Relaxed point defects in PbCa4S5 (I4/m)

Each is one defect in a periodic cell, named by the atoms that it adds and removes. Nearby atoms may have rearranged, and its site needn't be the most stable one. Unless it was free, the lattice is the bulk crystal's, which may come from another functional.

One S vacancy (Ca20Pb5S24, charge +2), relaxed in r2SCAN+rVV10:
49
Lattice="0 9.071 -5.7386 9.071 0 -5.7386 -4.5355 -4.5355 -8.6079" pbc="T T T"
Pb 4.542 4.543 -20.031
Ca 1.61 3.53 -17.224
Ca 2.732 0.957 -14.378
S 5.489 1.744 -14.363
S 1.738 3.594 -14.372
Pb 4.533 4.522 -14.408
S 3.585 -1.749 -14.338
Ca -0.95 2.72 -14.336
S 4.545 4.531 -11.712
S 1.016 -2.811 -11.489
Ca 3.54 -1.607 -11.49
S -2.765 -1.008 -11.473
S 6.247 -1.024 -11.472
Pb 0.002 -0.004 -11.481
S 2.768 1.004 -11.491
Ca -3.534 1.604 -11.472
Ca 5.487 1.793 -11.495
S -1.009 2.805 -11.475
Ca 1.796 3.616 -11.505
Ca -1.608 5.535 -11.476
Ca 7.288 5.473 -11.491
S 0.999 6.309 -11.479
Ca 3.613 7.28 -11.518
S 6.294 8.123 -11.46
S -1.736 -3.6 -8.59
Ca 0.952 -2.728 -8.627
S 3.59 -1.757 -8.644
Ca -2.728 -0.961 -8.587
Ca 6.321 -0.948 -8.599
S 0.003 0.001 -8.565
Ca 2.735 0.945 -8.595
S 5.488 1.751 -8.621
Ca -0.932 2.733 -8.605
Ca 8.123 2.736 -8.597
S 1.763 3.591 -8.62
Pb 4.516 4.493 -8.615
S -1.754 5.477 -8.631
S 7.364 5.554 -8.621
Ca 0.928 6.317 -8.574
S 3.539 7.293 -8.615
Ca 5.47 1.799 -5.751
Ca 1.804 3.582 -5.76
S 4.536 4.529 -5.788
Pb 0.024 0.037 -5.74
S 2.776 0.936 -5.736
S -0.947 2.778 -5.734
S 0.947 6.284 -5.71
Ca 2.743 0.916 -2.85
S -0.006 -0.002 -2.641

One S vacancy (Ca20Pb5S24, charge -2), relaxed in r2SCAN+rVV10:
49
Lattice="0 9.071 -5.7386 9.071 0 -5.7386 -4.5355 -4.5355 -8.6079" pbc="T T T"
Pb 4.519 4.54 -19.792
Ca 1.824 3.597 -17.226
Pb 4.554 4.526 -14.649
Ca 2.736 0.957 -14.353
S 5.508 1.706 -14.368
Ca -0.946 2.725 -14.356
S 1.713 3.578 -14.376
S 3.569 -1.709 -14.333
S 0.002 -0.005 -14.307
S 0.951 -2.814 -11.479
Ca 3.605 -1.845 -11.484
S -2.798 -0.956 -11.472
S 6.253 -0.962 -11.476
Pb 0.002 -0.004 -11.481
S 2.801 0.949 -11.491
Ca -3.602 1.837 -11.478
Ca 5.462 1.848 -11.511
S -0.949 2.807 -11.483
Ca 1.854 3.614 -11.514
Ca -1.822 5.469 -11.475
Ca 7.24 5.477 -11.5
S 0.952 6.27 -11.481
Ca 3.616 7.215 -11.506
S 6.248 8.117 -11.462
S 4.543 4.53 -11.329
S 0.003 -0.001 -8.656
S -1.71 -3.584 -8.585
Ca 0.95 -2.734 -8.604
S 3.581 -1.721 -8.641
Ca -2.73 -0.959 -8.611
Ca 6.369 -0.95 -8.59
Ca 2.725 0.933 -8.622
S 5.489 1.73 -8.611
Ca -0.942 2.729 -8.624
Ca 8.148 2.681 -8.582
S 1.731 3.59 -8.609
Pb 4.537 4.538 -8.617
S -1.71 5.483 -8.629
S 7.358 5.492 -8.617
Ca 0.922 6.385 -8.589
S 3.586 7.33 -8.613
Pb 0.003 -0.009 -5.739
S 2.809 0.939 -5.745
Ca 5.482 1.804 -5.731
S -0.949 2.799 -5.744
Ca 1.814 3.597 -5.733
S 0.957 6.25 -5.713
S -0.004 -0.002 -3.026
Ca 2.684 0.914 -2.838

One S vacancy (Ca20Pb5S24, charge +1, atomic moments summing to 0.3 μB), loosely relaxed in r2SCAN+rVV10:
49
Lattice="0 9.071 -5.7386 9.071 0 -5.7386 -4.5355 -4.5355 -8.6079" pbc="T T T"
Pb 4.544 4.534 -19.913
Ca 1.694 3.562 -17.226
Pb 4.531 4.531 -14.528
Ca 2.731 0.947 -14.371
S 5.49 1.749 -14.365
S 1.74 3.592 -14.369
S 3.584 -1.753 -14.335
Ca -0.943 2.718 -14.341
S 4.543 4.534 -11.651
S 0.978 -2.803 -11.484
Ca 3.57 -1.694 -11.484
S -2.775 -0.969 -11.475
S 6.266 -0.988 -11.473
Pb 0.003 -0.004 -11.48
S 2.779 0.964 -11.49
Ca -3.567 1.689 -11.477
Ca 5.477 1.81 -11.495
S -0.974 2.796 -11.479
Ca 1.814 3.607 -11.502
Ca -1.692 5.504 -11.475
Ca 7.273 5.466 -11.491
S 0.967 6.295 -11.479
Ca 3.607 7.265 -11.511
S 6.291 8.123 -11.464
S -1.737 -3.597 -8.592
Ca 0.946 -2.726 -8.62
S 3.591 -1.754 -8.635
Ca -2.727 -0.95 -8.595
Ca 6.337 -0.941 -8.599
S 0.002 -0.001 -8.579
Ca 2.731 0.941 -8.598
S 5.486 1.747 -8.618
Ca -0.926 2.729 -8.609
Ca 8.133 2.721 -8.598
S 1.758 3.591 -8.618
Pb 4.526 4.503 -8.646
S -1.75 5.477 -8.627
S 7.345 5.519 -8.621
Ca 0.932 6.337 -8.583
S 3.572 7.306 -8.615
Ca 1.807 3.587 -5.757
S 4.537 4.531 -5.773
Pb 0.014 0.027 -5.709
S 2.782 0.938 -5.737
Ca 5.465 1.802 -5.747
S -0.947 2.781 -5.737
S 0.947 6.282 -5.718
Ca 2.725 0.922 -2.851
S -0.006 -0.004 -2.705

One S vacancy (Ca20Pb5S24, charge -1, atomic moments summing to 0.4 μB), relaxed in r2SCAN+rVV10:
49
Lattice="0 9.071 -5.7386 9.071 0 -5.7386 -4.5355 -4.5355 -8.6079" pbc="T T T"
Pb 4.527 4.533 -19.738
Ca 1.764 3.577 -17.225
Pb 4.547 4.532 -14.701
Ca 2.729 0.948 -14.36
S 5.494 1.725 -14.371
Ca -0.941 2.72 -14.355
S 1.73 3.585 -14.376
S 3.581 -1.73 -14.33
S 0.003 -0.003 -14.329
S 0.952 -2.813 -11.476
Ca 3.585 -1.776 -11.485
S -2.791 -0.96 -11.471
S 6.254 -0.965 -11.473
Pb 0.002 -0.004 -11.481
S 2.795 0.952 -11.491
Ca -3.581 1.77 -11.479
Ca 5.467 1.842 -11.504
S -0.949 2.806 -11.486
Ca 1.847 3.612 -11.506
Ca -1.762 5.49 -11.477
Ca 7.242 5.472 -11.497
S 0.962 6.278 -11.477
Ca 3.619 7.224 -11.507
S 6.266 8.125 -11.46
S 4.542 4.528 -11.424
Pb 4.537 4.527 -8.652
S -1.726 -3.592 -8.586
Ca 0.945 -2.729 -8.605
S 3.589 -1.735 -8.641
Ca -2.724 -0.952 -8.603
Ca 6.369 -0.945 -8.593
S 0.002 -0.003 -8.633
Ca 2.721 0.935 -8.614
S 5.484 1.734 -8.614
Ca -0.938 2.722 -8.619
Ca 8.142 2.688 -8.59
S 1.736 3.594 -8.611
S -1.727 5.475 -8.633
S 7.356 5.496 -8.619
Ca 0.92 6.377 -8.588
S 3.577 7.322 -8.617
Pb 0.002 0.002 -5.702
S 2.804 0.936 -5.743
Ca 5.478 1.809 -5.736
S -0.945 2.795 -5.741
Ca 1.817 3.595 -5.74
S 0.949 6.265 -5.714
S -0.004 0.001 -2.931
Ca 2.692 0.914 -2.847

One Ca vacancy (Ca19Pb5S25, charge -2), relaxed in r2SCAN+rVV10:
49
Lattice="0 9.071 -5.7386 9.071 0 -5.7386 -4.5355 -4.5355 -8.6079" pbc="T T T"
Ca 1.808 3.602 -17.223
S 4.538 4.532 -17.223
S 5.459 1.826 -14.363
Ca -0.931 2.713 -14.356
S 1.757 3.569 -14.357
Pb 4.563 4.483 -14.355
S 3.489 -1.78 -14.347
Ca 2.789 0.901 -14.344
S -2.787 -0.942 -11.601
S 0.952 -2.794 -11.46
Ca 3.636 -1.784 -11.518
S 2.796 0.96 -11.497
Ca 5.484 1.75 -11.521
Ca -3.578 1.764 -11.459
S -0.948 2.793 -11.478
Ca 1.808 3.594 -11.501
S 4.541 4.526 -11.481
Ca -1.823 5.517 -11.53
Ca 7.277 5.476 -11.484
S 0.944 6.28 -11.488
Ca 3.592 7.269 -11.495
S 6.266 8.109 -11.462
Pb -0.086 -0.028 -11.422
S 6.276 -0.951 -11.347
Pb -4.46 -4.406 -8.616
S -1.708 -3.687 -8.614
Ca 0.891 -2.687 -8.614
S 3.564 -1.718 -8.605
Ca 6.335 -0.943 -8.588
S 0.108 0.045 -8.619
Ca 2.749 0.948 -8.619
S 5.505 1.768 -8.614
Ca -0.953 2.674 -8.623
Ca 8.186 2.74 -8.565
S 1.742 3.61 -8.635
Pb 4.54 4.533 -8.611
S -1.719 5.467 -8.607
S 7.336 5.485 -8.62
Ca 0.932 6.361 -8.615
S 3.585 7.33 -8.63
Pb -0.094 -0.016 -5.811
S -0.966 2.788 -5.756
Ca 1.802 3.599 -5.763
S 0.945 6.295 -5.76
S 2.783 0.939 -5.742
Ca 5.45 1.804 -5.733
S 4.536 4.536 -5.748
S 0.012 0.012 -2.881
Ca 2.717 0.983 -2.827

One Pb vacancy (Ca20Pb4S25, charge -2), relaxed in r2SCAN+rVV10:
49
Lattice="0 9.071 -5.7386 9.071 0 -5.7386 -4.5355 -4.5355 -8.6079" pbc="T T T"
Ca 1.848 3.612 -17.282
S 4.537 4.532 -17.24
S 3.573 -1.7 -14.355
Ca 2.733 0.92 -14.353
S 5.501 1.748 -14.369
Ca -1.001 2.773 -14.356
S 1.739 3.578 -14.366
Pb 4.528 4.529 -14.444
S 0.947 -2.788 -11.483
Ca 3.62 -1.854 -11.549
S -2.786 -0.943 -11.475
S 6.278 -0.946 -11.455
Pb 0.001 -0.009 -11.477
S 2.793 0.95 -11.473
Ca -3.62 1.848 -11.547
Ca 5.47 1.808 -11.491
S -0.945 2.783 -11.476
Ca 1.812 3.605 -11.495
S 4.54 4.519 -11.469
Ca -1.844 5.459 -11.546
Ca 7.313 5.53 -11.487
S 0.955 6.281 -11.458
Ca 3.618 7.261 -11.489
S 6.238 8.094 -11.483
S -1.702 -3.564 -8.612
Ca 0.92 -2.731 -8.607
S 3.585 -1.746 -8.638
Ca -2.774 -0.998 -8.609
Ca 6.385 -0.927 -8.55
S 0 0.011 -8.625
Ca 2.726 0.929 -8.601
S 5.483 1.749 -8.619
Ca -0.933 2.722 -8.605
S 1.743 3.583 -8.623
Pb 4.535 4.541 -8.617
S -1.744 5.475 -8.641
S 7.323 5.474 -8.62
S 3.588 7.32 -8.613
Ca 8.16 2.681 -8.549
Ca 0.914 6.386 -8.547
S 2.799 0.951 -5.729
Ca 5.54 1.758 -5.74
S -0.964 2.784 -5.727
Ca 1.806 3.612 -5.742
S 4.538 4.534 -5.744
S 0.965 6.233 -5.742
Pb 0.006 0.003 -5.648
S 0.004 0 -2.855
Ca 2.69 0.922 -2.812

One interstitial S atom (Ca20Pb5S26, charge -2), loosely relaxed in r2SCAN+rVV10:
51
Lattice="0 9.071 -5.7386 9.071 0 -5.7386 -4.5355 -4.5355 -8.6079" pbc="T T T"
Ca 1.811 3.622 -17.205
S 4.517 4.559 -17.177
S 3.542 -1.727 -14.371
S 5.426 1.737 -14.405
Ca -0.961 2.72 -14.365
S 1.645 3.512 -14.387
Ca 2.707 0.943 -14.329
Pb 4.519 4.496 -14.288
S 6.06 -0.781 -11.769
S 1.272 6.188 -11.761
Ca -1.87 5.453 -11.632
S 0.987 -2.768 -11.524
Ca 3.596 -1.767 -11.513
S -2.759 -0.846 -11.522
Pb -0.003 0.045 -11.461
S 2.77 0.981 -11.478
Ca 5.466 1.849 -11.52
Ca -3.611 1.852 -11.474
S -0.959 2.796 -11.478
Ca 1.808 3.593 -11.516
Ca 3.679 7.277 -11.52
S 6.337 8.135 -11.458
S 4.523 4.521 -11.394
Ca 7.247 5.416 -11.357
S -0.961 7.041 -9.886
S -1.696 -3.571 -8.678
Ca 0.999 -2.752 -8.682
S 3.624 -1.706 -8.675
Ca -2.748 -0.918 -8.699
Pb -4.507 -4.479 -8.639
Ca 6.274 -0.88 -8.564
S 0.013 -0.063 -8.639
Ca 2.724 0.927 -8.606
S 5.475 1.796 -8.623
Ca 8.143 2.811 -8.599
S 1.734 3.545 -8.605
Pb 4.521 4.539 -8.6
S 7.317 5.527 -8.554
S 3.613 7.358 -8.633
Ca -0.947 2.606 -8.537
Ca 1.038 6.265 -8.548
S -1.986 5.02 -8.206
S 2.875 0.966 -5.76
Ca 5.484 1.821 -5.759
S -0.93 2.751 -5.652
Ca 1.781 3.561 -5.736
S 4.511 4.534 -5.739
S 0.943 6.281 -5.719
Pb -0.006 -0.141 -5.622
Ca 2.802 1.011 -2.901
S 0.201 0.376 -2.703

One interstitial S atom (Ca20Pb5S26, charge -1, atomic moments summing to 0.6 μB), relaxed in r2SCAN+rVV10:
51
Lattice="0 9.071 -5.7386 9.071 0 -5.7386 -4.5355 -4.5355 -8.6079" pbc="T T T"
Ca 1.829 3.641 -17.207
S 4.544 4.57 -17.198
S 3.561 -1.732 -14.371
S 5.453 1.761 -14.396
Ca -0.929 2.725 -14.378
S 1.688 3.554 -14.373
S -0.015 0.008 -14.336
Ca 2.726 0.952 -14.316
Pb 4.508 4.522 -14.32
Ca -1.867 5.436 -11.821
S 6.152 -0.783 -11.714
S 1.177 6.249 -11.701
S 0.991 -2.751 -11.525
Ca 3.621 -1.76 -11.513
S -2.766 -0.866 -11.52
Pb 0.009 0.036 -11.469
S 2.783 0.984 -11.475
Ca -3.591 1.853 -11.473
Ca 5.469 1.874 -11.526
S -0.948 2.812 -11.485
Ca 1.809 3.616 -11.501
Ca 3.662 7.29 -11.533
S 6.328 8.149 -11.468
S 4.525 4.553 -11.419
Ca 7.278 5.447 -11.269
S -1.209 6.623 -9.673
S -1.698 -3.559 -8.779
Ca 1.003 -2.73 -8.683
S 3.642 -1.694 -8.672
Ca -2.744 -0.898 -8.701
Ca 6.271 -0.762 -8.57
S 0.026 -0.059 -8.587
Ca 2.727 0.951 -8.61
S 5.468 1.846 -8.622
Ca -0.897 2.577 -8.562
Ca 8.16 2.782 -8.602
S 1.743 3.586 -8.614
Pb 4.526 4.562 -8.607
Ca 1.083 6.337 -8.557
S 3.639 7.382 -8.645
S 7.334 5.526 -8.521
S -1.934 4.978 -8.096
S 2.806 0.955 -5.78
Ca 5.458 1.833 -5.751
S -0.917 2.708 -5.663
Ca 1.776 3.576 -5.747
S 0.962 6.299 -5.723
Pb -0.084 -0.202 -5.621
Ca 2.772 1.006 -2.952
S 0.123 0.229 -2.779
Pb 0.003 0.039 -0.039

One interstitial Ca atom (Ca21Pb5S25, charge +2), loosely relaxed in r2SCAN+rVV10:
51
Lattice="0 9.071 -5.7386 9.071 0 -5.7386 -4.5355 -4.5355 -8.6079" pbc="T T T"
Ca 1.776 3.571 -17.176
S 4.445 4.465 -17.188
S 3.595 -1.764 -14.343
S 0.039 0.011 -14.343
Ca 2.762 0.927 -14.34
S 5.505 1.753 -14.326
Ca -0.887 2.715 -14.336
S 1.773 3.581 -14.323
Pb 4.479 4.496 -14.321
Ca -2.028 5.187 -11.688
S 0.917 -2.817 -11.475
Ca 3.528 -1.855 -11.466
S -2.777 -0.969 -11.471
S 6.148 -1.006 -11.508
Pb 0.021 -0.033 -11.526
S 2.815 0.908 -11.496
Ca 5.477 1.792 -11.485
S -0.946 2.722 -11.492
Ca 1.835 3.52 -11.466
S 4.571 4.512 -11.467
S 1.001 6.142 -11.513
Ca -3.617 1.743 -11.433
Ca 7.265 5.524 -11.439
Ca 3.564 7.208 -11.428
S 6.216 8.134 -11.408
S 0.013 0.062 -8.652
Ca 2.762 0.935 -8.684
Ca -0.952 2.781 -8.681
S -1.776 -3.613 -8.649
Ca 0.889 -2.759 -8.613
S 3.484 -1.774 -8.569
Ca -2.744 -0.941 -8.624
S 5.498 1.762 -8.612
Ca 8.145 2.744 -8.592
S 1.76 3.515 -8.568
Pb 4.59 4.512 -8.617
S 7.32 5.458 -8.606
S -1.706 5.557 -8.61
S 3.602 7.315 -8.587
Ca 6.033 -0.887 -8.383
Ca 1.163 6.152 -8.361
Pb 0.238 0.506 -6.062
S 2.83 0.99 -5.785
S -0.906 2.871 -5.793
Pb 9.007 0 -5.721
Ca 5.504 1.848 -5.717
Ca 1.889 3.666 -5.687
S 0.974 6.293 -5.658
Ca -0.791 -1.633 -4.486
Ca 2.744 0.929 -2.862
S 0.039 0.079 -2.782

One interstitial Ca atom (Ca21Pb5S25, charge +1, atomic moments summing to 0.5 μB), loosely relaxed in r2SCAN+rVV10:
51
Lattice="0 9.071 -5.7386 9.071 0 -5.7386 -4.5355 -4.5355 -8.6079" pbc="T T T"
Ca 1.773 3.563 -17.173
S 4.451 4.447 -17.166
S 3.61 -1.763 -14.343
Ca 2.756 0.915 -14.33
S 5.506 1.74 -14.327
Ca -0.895 2.699 -14.32
S 1.778 3.566 -14.32
Pb 4.487 4.498 -14.31
Ca -2.003 5.202 -11.615
Ca 3.511 -1.87 -11.454
S -2.797 -0.989 -11.488
S 6.086 -1.024 -11.504
Pb 0 -0.061 -11.534
S 2.795 0.888 -11.468
Ca 5.456 1.786 -11.473
S -0.957 2.703 -11.467
Ca 1.835 3.495 -11.464
S 4.531 4.519 -11.472
S 1.003 6.077 -11.492
S 0.925 -2.835 -11.447
Ca -3.62 1.727 -11.437
Ca 7.239 5.57 -11.447
Ca 3.558 7.209 -11.414
S 6.233 8.136 -11.412
Pb 9.032 9.053 -11.442
S -0.036 -0.042 -8.736
S -1.674 5.625 -8.706
S -1.769 -3.636 -8.618
Ca 0.886 -2.769 -8.582
S 3.487 -1.781 -8.557
Ca -2.74 -0.964 -8.61
Ca 2.736 0.929 -8.627
S 5.483 1.741 -8.607
Ca 8.126 2.737 -8.607
Ca -0.942 2.776 -8.637
S 1.767 3.534 -8.583
Pb 4.582 4.509 -8.624
S 7.317 5.469 -8.589
S 3.597 7.295 -8.564
Ca 6.066 -0.914 -8.408
Ca 1.112 6.173 -8.404
Pb 0.366 0.783 -6.215
S 4.565 4.534 -5.766
S 3.022 0.91 -5.69
Ca 5.546 1.847 -5.713
S -1.099 3 -5.731
Ca 1.869 3.6 -5.721
S 0.979 6.263 -5.671
Ca -0.703 -1.422 -4.671
Ca 2.746 0.911 -2.855
S 0.04 0.08 -2.739

One interstitial Pb atom (Ca20Pb6S25, charge +4), loosely relaxed in r2SCAN+rVV10:
51
Lattice="0 9.071 -5.7386 9.071 0 -5.7386 -4.5355 -4.5355 -8.6079" pbc="T T T"
Pb 4.483 4.548 -19.885
Ca 1.739 3.545 -17.155
S 4.453 4.457 -17.128
S 3.604 -1.779 -14.307
Ca 2.783 0.922 -14.349
S 5.517 1.753 -14.322
Ca -0.899 2.737 -14.336
S 1.797 3.593 -14.301
Pb 4.437 4.493 -14.286
Pb 0.017 -0.055 -11.611
Ca -1.972 5.201 -11.633
S 0.898 -2.825 -11.487
S -2.774 -1.002 -11.478
S 6.187 -1.039 -11.487
S 2.818 0.878 -11.51
Ca 5.465 1.803 -11.495
S -0.949 2.695 -11.511
S 4.55 4.524 -11.473
S 0.971 6.127 -11.531
Ca 3.506 -1.867 -11.433
Ca -3.619 1.706 -11.417
Ca 1.809 3.467 -11.439
Ca 7.272 5.552 -11.434
Ca 3.579 7.226 -11.41
S 6.245 8.142 -11.377
S 0.019 0.065 -8.819
S -1.665 5.667 -8.764
Ca 0.875 -2.774 -8.651
Ca -2.756 -0.955 -8.654
Ca 2.834 0.925 -8.721
Ca -0.986 2.835 -8.747
S -1.791 -3.609 -8.617
S 5.522 1.751 -8.626
Ca 8.144 2.742 -8.563
Pb 4.578 4.509 -8.624
S 7.3 5.439 -8.612
S 3.569 7.294 -8.584
S 3.48 -1.8 -8.548
S 1.742 3.474 -8.54
Ca 6.057 -0.916 -8.363
Ca 1.128 6.123 -8.327
Pb 0.299 0.67 -6.364
S 2.797 0.967 -5.761
S -0.932 2.868 -5.779
S 4.575 4.547 -5.778
Ca 5.506 1.832 -5.733
Ca 1.887 3.687 -5.669
S 0.95 6.315 -5.628
Pb -0.611 -1.336 -4.609
Ca 2.731 0.905 -2.831
S -0.044 -0.072 -2.49

One interstitial Pb atom (Ca20Pb6S25, charge +2), loosely relaxed in r2SCAN+rVV10:
51
Lattice="0 9.071 -5.7386 9.071 0 -5.7386 -4.5355 -4.5355 -8.6079" pbc="T T T"
Ca 1.765 3.565 -17.17
S 4.437 4.469 -17.161
Pb 4.481 -4.523 -14.291
S 3.583 -1.763 -14.342
S 0.032 0.015 -14.342
Ca 2.762 0.924 -14.339
S 5.501 1.754 -14.335
Ca -0.898 2.728 -14.339
S 1.757 3.559 -14.331
Pb 4.472 4.487 -14.302
Ca -2.036 5.197 -11.662
S 6.073 -0.943 -11.566
S 1.114 6.102 -11.571
S 0.909 -2.818 -11.483
Ca 3.511 -1.86 -11.463
S -2.776 -0.96 -11.477
Pb 0.013 -0.027 -11.535
S 2.803 0.903 -11.494
Ca 5.463 1.806 -11.494
S -0.958 2.726 -11.49
Ca 1.833 3.497 -11.472
Ca -3.628 1.748 -11.432
S 4.581 4.503 -11.449
Ca 7.264 5.521 -11.432
Ca 3.605 7.208 -11.434
S 6.236 8.141 -11.409
S 0.02 0.051 -8.664
Ca 2.785 0.928 -8.69
Ca -0.96 2.766 -8.682
S -1.763 -3.596 -8.63
Ca 0.911 -2.774 -8.625
S 3.507 -1.77 -8.578
Ca -2.759 -0.944 -8.641
S 5.505 1.756 -8.62
Ca 8.139 2.764 -8.582
S 1.752 3.499 -8.563
Pb 4.576 4.511 -8.616
S -1.764 5.478 -8.555
S 7.311 5.462 -8.602
S 3.579 7.312 -8.591
Ca 6.065 -0.904 -8.394
Ca 1.136 6.131 -8.366
Pb 0.277 0.558 -6.116
S 2.844 0.989 -5.779
S -0.909 2.865 -5.774
Ca 5.508 1.848 -5.73
Ca 1.891 3.672 -5.683
S 0.969 6.294 -5.658
Pb -0.744 -1.584 -4.544
Ca 2.752 0.933 -2.853
S 0.061 0.144 -2.718

One interstitial Pb atom (Ca20Pb6S25, charge +3, atomic moments summing to 0.7 μB), loosely relaxed in r2SCAN+rVV10:
51
Lattice="0 9.071 -5.7386 9.071 0 -5.7386 -4.5355 -4.5355 -8.6079" pbc="T T T"
Pb 4.482 4.545 -19.946
Ca 1.753 3.553 -17.164
S 4.439 4.458 -17.134
S 0.037 0.016 -14.364
S 3.594 -1.765 -14.329
Ca 2.77 0.923 -14.344
S 5.508 1.748 -14.329
Ca -0.898 2.732 -14.334
S 1.778 3.577 -14.317
Pb 4.454 4.491 -14.295
Pb 0.015 -0.041 -11.573
Ca -2.016 5.191 -11.643
S 0.901 -2.826 -11.486
S -2.782 -0.983 -11.476
S 6.122 -0.999 -11.518
S 2.819 0.887 -11.501
Ca 5.469 1.808 -11.496
S -0.953 2.711 -11.5
Ca 1.822 3.473 -11.457
S 4.567 4.515 -11.461
S 1.051 6.101 -11.55
Ca 3.503 -1.869 -11.449
Ca -3.623 1.729 -11.425
Ca 7.269 5.545 -11.437
Ca 3.595 7.22 -11.421
S 6.241 8.144 -11.395
S 0.021 0.064 -8.73
Ca 2.808 0.927 -8.704
Ca -0.974 2.799 -8.718
S -1.717 5.578 -8.671
S -1.773 -3.602 -8.622
Ca 0.892 -2.774 -8.64
S 3.492 -1.785 -8.562
Ca -2.755 -0.952 -8.644
S 5.511 1.754 -8.626
Ca 8.136 2.75 -8.58
S 1.746 3.487 -8.556
Pb 4.578 4.511 -8.619
S 7.31 5.449 -8.609
S 3.574 7.308 -8.585
Ca 6.061 -0.907 -8.379
Ca 1.136 6.127 -8.343
Pb 0.289 0.623 -6.234
S 2.83 0.985 -5.773
S -0.922 2.883 -5.789
Ca 5.511 1.844 -5.734
Ca 1.892 3.684 -5.68
S 0.96 6.307 -5.644
Pb -0.68 -1.473 -4.583
Ca 2.739 0.919 -2.842
S 0.004 0.033 -2.601

One interstitial Pb atom (Ca20Pb6S25, charge +1, atomic moments summing to 0.6 μB), loosely relaxed in r2SCAN+rVV10:
51
Lattice="0 9.071 -5.7386 9.071 0 -5.7386 -4.5355 -4.5355 -8.6079" pbc="T T T"
Pb 4.517 4.526 -19.99
Ca 1.757 3.552 -17.171
S 4.453 4.459 -17.136
S 0.033 0.006 -14.369
S 3.596 -1.762 -14.337
Ca 2.749 0.913 -14.336
S 5.485 1.731 -14.337
Ca -0.928 2.716 -14.329
S 1.739 3.534 -14.323
Pb 4.484 4.483 -14.284
S 5.994 -0.957 -11.551
S -2.802 -0.976 -11.483
Pb -0.014 -0.055 -11.542
S 2.776 0.874 -11.477
Ca 5.433 1.795 -11.48
S -0.978 2.713 -11.474
Ca 1.821 3.451 -11.462
Ca -1.976 5.267 -11.504
S 1.132 6.026 -11.516
S 0.91 -2.842 -11.448
Ca 3.486 -1.888 -11.444
Ca -3.638 1.747 -11.445
S 4.542 4.497 -11.446
Ca 7.234 5.55 -11.441
Ca 3.618 7.205 -11.428
S 6.264 8.136 -11.428
S -0.024 -0.064 -8.748
Ca 2.812 0.907 -8.667
Ca -0.996 2.773 -8.666
S -1.753 -3.61 -8.56
Ca 0.923 -2.799 -8.581
S 3.531 -1.783 -8.561
Ca -2.76 -0.963 -8.618
S 5.505 1.724 -8.612
Ca 8.123 2.743 -8.589
Pb 4.555 4.505 -8.616
S -1.77 5.482 -8.599
S 7.299 5.464 -8.586
S 3.556 7.284 -8.573
Ca 6.173 -0.96 -8.475
S 1.733 3.495 -8.548
Ca 1.013 6.174 -8.464
Pb 0.445 0.894 -6.328
S 3.028 0.922 -5.675
Ca 5.555 1.837 -5.73
S -1.09 2.971 -5.702
Ca 1.899 3.672 -5.692
S 0.955 6.278 -5.688
Pb -0.596 -1.237 -4.862
Ca 2.743 0.915 -2.822
S 0.045 0.097 -2.667

S in place of one Ca atom (Ca19Pb5S26, charge +2), relaxed in r2SCAN+rVV10:
50
Lattice="0 9.071 -5.7386 9.071 0 -5.7386 -4.5355 -4.5355 -8.6079" pbc="T T T"
Ca 1.808 3.602 -17.232
S 4.536 4.561 -17.213
Ca 2.676 0.861 -14.363
S 5.624 1.398 -14.422
Ca -0.945 2.729 -14.351
Pb 4.494 4.638 -14.357
S 3.525 -1.761 -14.35
S -0.044 -0.022 -14.3
S 1.777 3.54 -14.35
Pb 0.131 0.045 -11.576
Ca -3.62 1.914 -11.593
Ca 3.653 -1.801 -11.534
S 2.799 0.937 -11.463
S -0.955 2.785 -11.471
Ca 1.807 3.6 -11.498
S 4.55 4.499 -11.483
Ca -1.808 5.531 -11.532
Ca 7.274 5.478 -11.472
S 0.953 6.284 -11.484
Ca 3.603 7.258 -11.451
S 6.277 8.114 -11.463
S 0.961 -2.762 -11.447
S 6.298 -0.912 -11.369
Ca 5.519 1.765 -11.41
S -2.788 -0.863 -11.095
S -2.529 -0.528 -8.96
S 1.745 3.514 -8.651
Pb 4.57 4.572 -8.651
Pb -4.503 -4.429 -8.604
S -1.742 -3.621 -8.638
Ca 0.887 -2.852 -8.602
S 3.555 -1.823 -8.601
Ca 6.372 -0.939 -8.567
S -0.542 -0.081 -8.634
Ca 2.896 0.955 -8.587
S 5.499 1.749 -8.588
Ca -0.932 2.854 -8.633
S -1.759 5.493 -8.613
S 7.349 5.484 -8.599
Ca 0.937 6.348 -8.622
S 3.596 7.296 -8.611
Ca 8.096 2.729 -8.543
Ca 1.794 3.579 -5.897
S 0.963 6.241 -5.755
S 2.769 0.96 -5.74
Ca 5.465 1.771 -5.695
S -0.92 2.781 -5.717
Pb -0.068 -0.037 -5.64
S 0.034 0.026 -2.905
Ca 2.779 0.889 -2.829

S in place of one Ca atom (Ca19Pb5S26, charge +4), relaxed in r2SCAN+rVV10:
50
Lattice="0 9.071 -5.7386 9.071 0 -5.7386 -4.5355 -4.5355 -8.6079" pbc="T T T"
S 4.542 4.576 -17.356
Ca 1.806 3.606 -17.251
S 3.989 -1.55 -14.383
S 5.522 1.4 -14.393
S 1.764 3.622 -14.357
Ca 2.609 1 -14.348
Ca -0.916 2.726 -14.335
Pb 4.524 4.615 -14.347
S -0.02 -0.065 -14.14
Ca -3.632 1.914 -11.554
S 1 -2.723 -11.514
S 2.781 0.924 -11.487
S -0.938 2.742 -11.47
Ca 1.802 3.634 -11.507
S 4.543 4.503 -11.47
Ca -1.802 5.495 -11.536
Ca 7.248 5.469 -11.48
S 0.911 6.39 -11.504
S 6.296 8.144 -11.477
Ca 3.69 -1.79 -11.428
S 6.376 -0.884 -11.433
Pb 0.153 0.06 -11.36
Ca 5.476 1.778 -11.386
Ca 3.619 7.243 -11.442
S -2.854 -0.87 -10.974
S -3.187 -0.697 -8.914
Ca 8.07 2.733 -8.687
S 1.777 3.599 -8.658
Ca 0.928 6.336 -8.655
S -1.781 -3.668 -8.637
Ca 0.868 -2.755 -8.625
S 3.632 -1.867 -8.598
Ca 6.367 -0.957 -8.58
Ca 2.769 0.928 -8.591
Ca -0.878 2.752 -8.644
Pb 4.551 4.57 -8.613
S -1.758 5.445 -8.611
S 7.345 5.464 -8.59
S 3.597 7.292 -8.604
S 0.04 0.018 -8.478
S 5.494 1.748 -8.538
Ca 1.793 3.604 -5.912
Pb -0.089 -0.06 -5.798
S -0.898 2.704 -5.754
Pb 0.127 8.972 -5.799
S 2.644 0.938 -5.705
Ca 5.294 1.698 -5.71
S 0.938 6.273 -5.744
S 0.026 0.04 -3.098
Ca 2.792 0.885 -2.816
